Relaxed structures: P6/mmm YSi2(10-10) on P63/mmc MoSe2(0001)

3 cells of YSi2(10-10) on 5 of MoSe2(0001), with [1-213] along [1-100]; the film is strained by +1.1% and −3.3% in the plane and +2.0% along its normal. The learned potential PET-MAD placed the film on the substrate, for up to three pairs of terminations. DFT then relaxed up to 6 Å on each side of the interface, with the rest of the substrate held and the rest of the film rigid, and the same atoms of each slab alone.

The interface (20 Mo, 40 Se, 24 Si and 12 Y atoms), relaxed in r2SCAN+rVV10:
96
Lattice="0 5.733 0 -8.2749 -2.8665 0 0 0 51.84" pbc="T T F"
Se -6.615 -1.911 6.515
Se -8.27 0.955 6.515
Se -4.96 0.955 6.515
Se -1.65 0.955 6.515
Se -3.305 3.822 6.515
Mo -8.272 -0.956 8.17
Mo -4.962 -0.956 8.17
Mo -6.617 1.91 8.17
Mo -3.307 1.91 8.17
Mo -1.652 4.777 8.17
Se -6.617 -1.912 9.819
Se -8.273 0.954 9.819
Se -4.963 0.954 9.819
Se -1.653 0.954 9.819
Se -3.308 3.821 9.819
Se -4.965 -0.956 13.104
Se -6.62 1.911 13.104
Se -3.31 1.911 13.104
Se 0 1.911 13.104
Se -1.655 4.777 13.104
Mo -6.62 -1.911 14.763
Mo -4.965 0.956 14.763
Mo -1.655 0.956 14.763
Mo -3.31 3.822 14.763
Mo 0 3.822 14.763
Se -4.965 -0.956 16.422
Se -6.62 1.911 16.422
Se -3.31 1.911 16.422
Se 0 1.911 16.422
Se -1.655 4.777 16.422
Se -6.62 -1.911 19.667
Se -4.965 0.956 19.667
Se -1.655 0.956 19.667
Se -3.31 3.822 19.667
Se 0 3.822 19.667
Mo -4.965 -0.956 21.326
Mo -6.62 1.911 21.326
Mo -3.31 1.911 21.326
Mo 0 1.911 21.326
Mo -1.655 4.777 21.326
Se -6.62 -1.911 22.985
Se -4.965 0.956 22.985
Se -1.655 0.956 22.985
Se -3.31 3.822 22.985
Se 0 3.822 22.985
Se -4.952 -0.934 26.187
Se -6.609 1.924 26.169
Se -3.312 1.938 26.198
Se -0.008 1.923 26.166
Se -1.671 4.798 26.183
Mo -6.618 -1.891 27.817
Mo -4.962 0.974 27.847
Mo -1.659 0.975 27.841
Mo -0.003 3.842 27.812
Mo -3.312 3.843 27.862
Se -8.269 -0.933 29.461
Se -4.984 -0.938 29.508
Se -6.63 1.932 29.466
Se -3.308 1.928 29.528
Se -1.636 4.798 29.498
Si -3.23 -0.87 32.477
Si -6.008 2.006 32.476
Si -0.456 2.003 32.479
Y -3.23 1.999 33.501
Y -5.994 -0.869 33.596
Y -0.469 4.873 33.608
Si -3.234 -0.865 34.738
Si -5.97 1.993 34.755
Si -0.488 2.009 34.761
Si -7.367 0.57 35.979
Si -1.863 0.568 35.979
Si -4.602 3.435 35.98
Y -7.368 -2.295 37.181
Y -4.609 0.572 37.186
Y -1.85 3.435 37.188
Si -7.366 0.572 38.296
Si -1.85 0.572 38.296
Si -4.608 3.438 38.296
Si -3.228 -0.863 39.526
Si -5.987 2.004 39.526
Si -0.47 2.004 39.526
Y -5.987 -0.863 40.63
Y -3.228 2.004 40.63
Y -0.47 4.87 40.63
Si -3.227 -0.865 41.846
Si -5.985 2.001 41.846
Si -0.469 2.001 41.846
Si -7.372 0.575 43.087
Si -1.855 0.575 43.087
Si -4.613 3.442 43.087
Y -7.369 -2.297 44.27
Y -4.611 0.569 44.27
Y -1.852 3.436 44.27
Si -7.37 0.565 45.37
Si -1.853 0.565 45.37
Si -4.612 3.431 45.37

The strained slab of P6/mmm YSi2(10-10) alone (24 Si and 12 Y atoms), relaxed in r2SCAN+rVV10:
36
Lattice="0 5.733 0 -8.2749 -2.8665 0 0 0 25.92" pbc="T T F"
Si -3.233 -0.854 6.544
Si -5.991 2.013 6.544
Si -0.475 2.013 6.544
Y -5.992 -0.853 7.683
Y -3.233 2.014 7.683
Y -0.475 4.88 7.683
Si -3.235 -0.852 8.804
Si -5.993 2.015 8.804
Si -0.476 2.015 8.804
Si -7.369 0.578 10.039
Si -1.852 0.578 10.039
Si -4.611 3.445 10.039
Y -7.37 -2.288 11.238
Y -4.611 0.578 11.238
Y -1.853 3.445 11.238
Si -7.37 0.578 12.345
Si -1.854 0.578 12.345
Si -4.612 3.445 12.345
Si -3.232 -0.856 13.575
Si -5.99 2.01 13.575
Si -0.474 2.01 13.575
Y -5.991 -0.856 14.679
Y -3.232 2.01 14.679
Y -0.474 4.877 14.679
Si -3.231 -0.859 15.895
Si -5.989 2.008 15.895
Si -0.473 2.008 15.895
Si -7.376 0.581 17.137
Si -1.859 0.581 17.137
Si -4.617 3.448 17.137
Y -7.373 -2.291 18.319
Y -4.614 0.575 18.319
Y -1.856 3.442 18.319
Si -7.374 0.571 19.42
Si -1.857 0.571 19.42
Si -4.615 3.437 19.42
